Relaxed structures from a DFT study of atomic H adsorbed on bare Ag(111)

They can include metastable forms and reference structures, such as a clean host or a free molecule. Learned potentials proposed many of the starting structures, and made any amorphous part.

A slab (Ag64H), relaxed in r2SCAN+rVV10 with the first 32 atoms held:
65
Lattice="11.5303 0 0 -5.7651 9.9855 0 0 0 24" pbc="T T F"
Ag 0 1.664 5
Ag 2.883 1.664 5
Ag 5.765 1.664 5
Ag 8.648 1.664 5
Ag -1.441 4.161 5
Ag 1.441 4.161 5
Ag 4.324 4.161 5
Ag 7.206 4.161 5
Ag -2.883 6.657 5
Ag 0 6.657 5
Ag 2.883 6.657 5
Ag 5.765 6.657 5
Ag -4.324 9.153 5
Ag -1.441 9.153 5
Ag 1.441 9.153 5
Ag 4.324 9.153 5
Ag 1.441 0.832 7.354
Ag 4.324 0.832 7.354
Ag 7.206 0.832 7.354
Ag 10.089 0.832 7.354
Ag 0 3.329 7.354
Ag 2.883 3.329 7.354
Ag 5.765 3.329 7.354
Ag 8.648 3.329 7.354
Ag -1.441 5.825 7.354
Ag 1.441 5.825 7.354
Ag 4.324 5.825 7.354
Ag 7.206 5.825 7.354
Ag -2.883 8.321 7.354
Ag 0 8.321 7.354
Ag 2.883 8.321 7.354
Ag 5.765 8.321 7.354
Ag 2.857 0.005 9.69
Ag 5.741 0.009 9.695
Ag 8.622 0.004 9.693
Ag 11.502 0.033 9.713
Ag 1.418 2.505 9.684
Ag 4.303 2.509 9.69
Ag 7.181 2.507 9.691
Ag 10.063 2.503 9.687
Ag -0.022 5.005 9.688
Ag 2.836 4.993 9.714
Ag 5.74 5.006 9.684
Ag 8.644 4.99 9.71
Ag -1.468 7.499 9.691
Ag 1.421 7.502 9.694
Ag 4.3 7.498 9.681
Ag 7.178 7.497 9.684
Ag 2.871 1.664 12.02
Ag 5.736 1.674 12.039
Ag 8.6 1.665 12.021
Ag 4.294 4.173 12.027
Ag 7.172 4.173 12.028
Ag -2.916 6.67 12.028
Ag -0.031 6.687 12.022
Ag 2.856 6.672 12.032
Ag 5.733 6.668 12.033
Ag -4.355 9.162 12.027
Ag -1.471 9.163 12.039
Ag 1.414 9.162 12.046
Ag 4.292 9.158 12.032
Ag -0.032 1.657 12.084
Ag -1.487 4.18 12.092
Ag 1.426 4.181 12.084
H -0.024 3.335 13.005

A slab (Ag64H), relaxed in r2SCAN+rVV10 with the first 32 atoms held:
65
Lattice="11.5303 0 0 -5.7651 9.9855 0 0 0 24" pbc="T T F"
Ag 0 1.664 5
Ag 2.883 1.664 5
Ag 5.765 1.664 5
Ag 8.648 1.664 5
Ag -1.441 4.161 5
Ag 1.441 4.161 5
Ag 4.324 4.161 5
Ag 7.206 4.161 5
Ag -2.883 6.657 5
Ag 0 6.657 5
Ag 2.883 6.657 5
Ag 5.765 6.657 5
Ag -4.324 9.153 5
Ag -1.441 9.153 5
Ag 1.441 9.153 5
Ag 4.324 9.153 5
Ag 1.441 0.832 7.354
Ag 4.324 0.832 7.354
Ag 7.206 0.832 7.354
Ag 10.089 0.832 7.354
Ag 0 3.329 7.354
Ag 2.883 3.329 7.354
Ag 5.765 3.329 7.354
Ag 8.648 3.329 7.354
Ag -1.441 5.825 7.354
Ag 1.441 5.825 7.354
Ag 4.324 5.825 7.354
Ag 7.206 5.825 7.354
Ag -2.883 8.321 7.354
Ag 0 8.321 7.354
Ag 2.883 8.321 7.354
Ag 5.765 8.321 7.354
Ag 2.875 0.002 9.706
Ag 5.735 0.004 9.708
Ag 8.625 0.015 9.684
Ag 11.51 0.011 9.686
Ag 1.419 2.507 9.687
Ag 4.306 2.51 9.69
Ag 7.186 2.508 9.684
Ag 10.065 2.509 9.684
Ag -0.027 5.014 9.705
Ag 2.866 5.003 9.691
Ag 5.744 5.001 9.691
Ag 8.629 5.017 9.708
Ag -1.461 7.5 9.669
Ag 1.409 7.502 9.705
Ag 4.303 7.503 9.687
Ag 7.201 7.495 9.706
Ag -0.024 1.679 12.03
Ag 2.863 1.677 12.025
Ag 5.742 1.682 12.031
Ag 8.619 1.681 12.035
Ag -1.464 4.149 12.032
Ag 1.42 4.173 12.027
Ag 4.301 4.174 12.04
Ag 7.179 4.172 12.031
Ag 2.861 6.668 12.028
Ag 5.744 6.668 12.025
Ag -4.37 9.18 12.032
Ag 1.44 9.179 12.032
Ag 4.299 9.167 12.03
Ag -2.916 6.664 12.09
Ag -0.018 6.667 12.082
Ag -1.464 9.179 12.09
H -1.472 7.507 13.03

A slab (Ag64H), relaxed in rev-vdW-DF2 with the first 32 atoms held:
65
Lattice="11.6167 0 0 -5.8084 10.0604 0 0 0 24.18" pbc="T T F"
Ag 0 1.676 5.037
Ag 2.905 1.676 5.037
Ag 5.808 1.676 5.037
Ag 8.713 1.676 5.037
Ag -1.452 4.192 5.037
Ag 1.452 4.192 5.037
Ag 4.356 4.192 5.037
Ag 7.26 4.192 5.037
Ag -2.905 6.707 5.037
Ag 0 6.707 5.037
Ag 2.905 6.707 5.037
Ag 5.808 6.707 5.037
Ag -4.356 9.222 5.037
Ag -1.452 9.222 5.037
Ag 1.452 9.222 5.037
Ag 4.356 9.222 5.037
Ag 1.452 0.838 7.409
Ag 4.356 0.838 7.409
Ag 7.26 0.838 7.409
Ag 10.165 0.838 7.409
Ag 0 3.354 7.409
Ag 2.905 3.354 7.409
Ag 5.808 3.354 7.409
Ag 8.713 3.354 7.409
Ag -1.452 5.869 7.409
Ag 1.452 5.869 7.409
Ag 4.356 5.869 7.409
Ag 7.26 5.869 7.409
Ag -2.905 8.383 7.409
Ag 0 8.383 7.409
Ag 2.905 8.383 7.409
Ag 5.808 8.383 7.409
Ag 2.881 0.006 9.762
Ag 5.787 0.011 9.767
Ag 8.69 0.006 9.765
Ag 11.591 0.033 9.785
Ag 1.431 2.526 9.755
Ag 4.338 2.53 9.762
Ag 7.237 2.528 9.763
Ag 10.141 2.523 9.759
Ag -0.02 5.044 9.759
Ag 2.861 5.033 9.785
Ag 5.785 5.045 9.757
Ag 8.71 5.03 9.781
Ag -1.476 7.557 9.763
Ag 1.434 7.56 9.766
Ag 4.335 7.556 9.754
Ag 7.235 7.555 9.757
Ag 2.897 1.679 12.111
Ag 5.784 1.689 12.13
Ag 8.669 1.681 12.113
Ag 4.33 4.207 12.119
Ag 7.23 4.206 12.12
Ag -2.934 6.723 12.121
Ag -0.027 6.739 12.113
Ag 2.882 6.724 12.124
Ag 5.781 6.721 12.125
Ag -4.384 9.234 12.119
Ag -1.477 9.234 12.13
Ag 1.429 9.233 12.138
Ag 4.328 9.23 12.124
Ag -0.027 1.671 12.174
Ag -1.495 4.214 12.181
Ag 1.441 4.215 12.174
H -0.021 3.363 13.076

A slab (Ag64H), relaxed in vdW-DF2 with the first 32 atoms held:
65
Lattice="12.2405 0 0 -6.1203 10.6006 0 0 0 25.4784" pbc="T T F"
Ag 0 1.767 5.308
Ag 3.061 1.767 5.308
Ag 6.12 1.767 5.308
Ag 9.181 1.767 5.308
Ag -1.53 4.417 5.308
Ag 1.53 4.417 5.308
Ag 4.59 4.417 5.308
Ag 7.65 4.417 5.308
Ag -3.061 7.067 5.308
Ag 0 7.067 5.308
Ag 3.061 7.067 5.308
Ag 6.12 7.067 5.308
Ag -4.59 9.717 5.308
Ag -1.53 9.717 5.308
Ag 1.53 9.717 5.308
Ag 4.59 9.717 5.308
Ag 1.53 0.883 7.807
Ag 4.59 0.883 7.807
Ag 7.65 0.883 7.807
Ag 10.71 0.883 7.807
Ag 0 3.534 7.807
Ag 3.061 3.534 7.807
Ag 6.12 3.534 7.807
Ag 9.181 3.534 7.807
Ag -1.53 6.184 7.807
Ag 1.53 6.184 7.807
Ag 4.59 6.184 7.807
Ag 7.65 6.184 7.807
Ag -3.061 8.834 7.807
Ag 0 8.834 7.807
Ag 3.061 8.834 7.807
Ag 6.12 8.834 7.807
Ag -0.013 0.043 10.327
Ag 6.112 0.004 10.291
Ag 1.519 2.656 10.288
Ag 4.587 2.663 10.286
Ag 7.637 2.659 10.288
Ag 10.699 2.652 10.292
Ag -3.039 5.287 10.322
Ag -0.008 5.309 10.292
Ag 3.016 5.289 10.327
Ag 6.108 5.311 10.283
Ag -1.544 7.957 10.289
Ag 1.528 7.962 10.292
Ag 4.578 7.957 10.278
Ag 7.634 7.955 10.282
Ag -3.073 10.596 10.286
Ag 3.049 10.596 10.291
Ag 3.09 1.749 12.771
Ag 6.112 1.772 12.806
Ag 9.136 1.757 12.778
Ag 4.579 4.424 12.797
Ag 7.634 4.425 12.798
Ag -3.076 7.076 12.798
Ag -0.014 7.11 12.778
Ag 3.057 7.076 12.802
Ag 6.111 7.072 12.796
Ag -4.603 9.722 12.797
Ag -1.539 9.72 12.806
Ag 1.526 9.719 12.81
Ag 4.58 9.714 12.801
Ag -0.01 1.721 12.879
Ag -1.582 4.446 12.883
Ag 1.564 4.447 12.879
H -0.005 3.535 13.645

A slab (Ag64H), relaxed in RPBE with the first 32 atoms held:
65
Lattice="11.9096 0 0 -5.9548 10.314 0 0 0 24.7896" pbc="T T F"
Ag 0 1.719 5.165
Ag 2.978 1.719 5.165
Ag 5.955 1.719 5.165
Ag 8.932 1.719 5.165
Ag -1.488 4.298 5.165
Ag 1.488 4.298 5.165
Ag 4.466 4.298 5.165
Ag 7.443 4.298 5.165
Ag -2.978 6.876 5.165
Ag 0 6.876 5.165
Ag 2.978 6.876 5.165
Ag 5.955 6.876 5.165
Ag -4.466 9.454 5.165
Ag -1.488 9.454 5.165
Ag 1.488 9.454 5.165
Ag 4.466 9.454 5.165
Ag 1.488 0.859 7.596
Ag 4.466 0.859 7.596
Ag 7.443 0.859 7.596
Ag 10.421 0.859 7.596
Ag 0 3.439 7.596
Ag 2.978 3.439 7.596
Ag 5.955 3.439 7.596
Ag 8.932 3.439 7.596
Ag -1.488 6.017 7.596
Ag 1.488 6.017 7.596
Ag 4.466 6.017 7.596
Ag 7.443 6.017 7.596
Ag -2.978 8.595 7.596
Ag 0 8.595 7.596
Ag 2.978 8.595 7.596
Ag 5.955 8.595 7.596
Ag -0.024 0.043 10.034
Ag 2.955 0.005 10.002
Ag 5.935 0.011 10.008
Ag 8.911 0.005 10.006
Ag 1.47 2.59 9.994
Ag 4.451 2.595 10.002
Ag 7.421 2.593 10.003
Ag 10.397 2.586 9.997
Ag -2.972 5.154 10.029
Ag -0.018 5.174 9.998
Ag 2.928 5.157 10.033
Ag 5.933 5.174 9.997
Ag -1.512 7.748 10.003
Ag 4.446 7.748 9.993
Ag 7.418 7.747 9.997
Ag 1.474 7.752 10.006
Ag 2.978 1.718 12.404
Ag 5.932 1.733 12.427
Ag 8.886 1.721 12.407
Ag 4.439 4.313 12.416
Ag 7.418 4.313 12.418
Ag -3.004 6.891 12.418
Ag -0.025 6.915 12.407
Ag 2.957 6.892 12.421
Ag 5.929 6.891 12.421
Ag -4.494 9.471 12.416
Ag -1.512 9.467 12.427
Ag 1.469 9.466 12.435
Ag 4.441 9.465 12.421
Ag -0.025 1.721 12.487
Ag -1.522 4.317 12.495
Ag 1.476 4.319 12.487
H -0.016 3.448 13.354

The free adsorbate (H2), relaxed in r2SCAN+rVV10:
2
H2
H 0.362 -0.008 -0.077
H -0.362 0.008 0.077

The free adsorbate (H2), relaxed in rev-vdW-DF2:
2
H2
H 0.367 -0.008 -0.078
H -0.367 0.008 0.078

The free adsorbate (H2), relaxed in vdW-DF2:
2
H2
H 0.359 -0.008 -0.076
H -0.359 0.008 0.076

The free adsorbate (H2), relaxed in RPBE:
2
H2
H 0.365 -0.008 -0.078
H -0.365 0.008 0.078
